Relaxed surfaces of Zr2Ta2C3 (R-3m)

Miller indices refer to the conventional cell with roughly a = 3.2 Å, c = 30.8 Å. A slab's termination, or an adsorbate's site, needn't be the most stable one. Unless it was free, the lattice is the bulk crystal's, which may come from another functional.

A (10-17) slab (15 C, 10 Ta and 10 Zr atoms), relaxed in r2SCAN:
35
Lattice="3.2324 0 0 -1.6162 12.2464 0 0 0 24.9731" pbc="T T F"
C 1.616 3.269 7.637
Zr 0 1.639 7.711
C 0 12.106 7.669
Zr 0 4.901 7.804
C 1.616 6.74 7.82
Ta 1.616 10.741 7.754
Ta 0 8.118 8.131
Ta -0.002 12.206 9.926
C 0 1.426 9.991
Zr 1.616 3.138 10.024
C 0 4.789 10.036
Zr 1.617 6.401 10.216
C 0 8.157 10.238
Ta 1.618 9.663 10.423
Ta -0.001 1.427 12.217
C 1.616 2.899 12.362
Zr 0 4.621 12.396
C 1.616 6.274 12.487
Zr 0 7.927 12.577
C 1.616 9.65 12.611
Ta 0.001 11.121 12.756
Ta 1.615 2.886 14.55
C 0 4.391 14.735
Zr 1.616 6.147 14.757
C 0 7.76 14.937
Zr 1.617 9.411 14.949
Ta 0.002 0.343 15.047
C 0 11.123 14.983
Ta 0 4.43 16.842
Ta 1.616 1.807 17.219
C 1.616 5.808 17.153
Zr 0 7.647 17.17
C 0 0.442 17.304
C 1.616 9.28 17.336
Zr 0 10.909 17.262

A (1 0 -1 10) slab (15 C, 10 Ta and 10 Zr atoms), relaxed in r2SCAN:
35
Lattice="3.2324 0 0 0 13.942 0 0 0 24.4732" pbc="T T F"
C 1.616 1.634 7.593
Ta 0 2.993 7.711
C 1.616 12.045 7.946
Zr 0 13.656 7.865
Zr 0 10.421 8.298
C 1.616 8.652 8.536
Ta 0 7.31 8.857
C 0 3.354 9.711
Ta 1.616 4.886 9.671
Zr 1.616 1.607 9.996
C 0 13.932 10.068
Zr 1.616 12.29 10.33
C 0 10.597 10.576
Ta 1.616 9.135 10.753
Ta 0 6.725 11.713
C 1.616 5.233 11.797
Zr 0 3.534 12.049
C 1.616 1.874 12.237
Zr 0 0.213 12.424
C 1.616 12.456 12.676
Ta 0 10.964 12.761
Ta 1.616 8.554 13.72
C 0 7.092 13.897
Zr 1.616 5.399 14.143
C 0 3.757 14.405
Zr 1.616 2.14 14.477
C 0 0.393 14.762
Ta 1.616 12.803 14.803
Ta 0 10.379 15.616
C 1.616 9.037 15.937
Zr 0 7.268 16.175
C 1.616 5.644 16.527
Zr 0 4.033 16.608
Ta 0 0.754 16.762
C 1.616 2.113 16.881
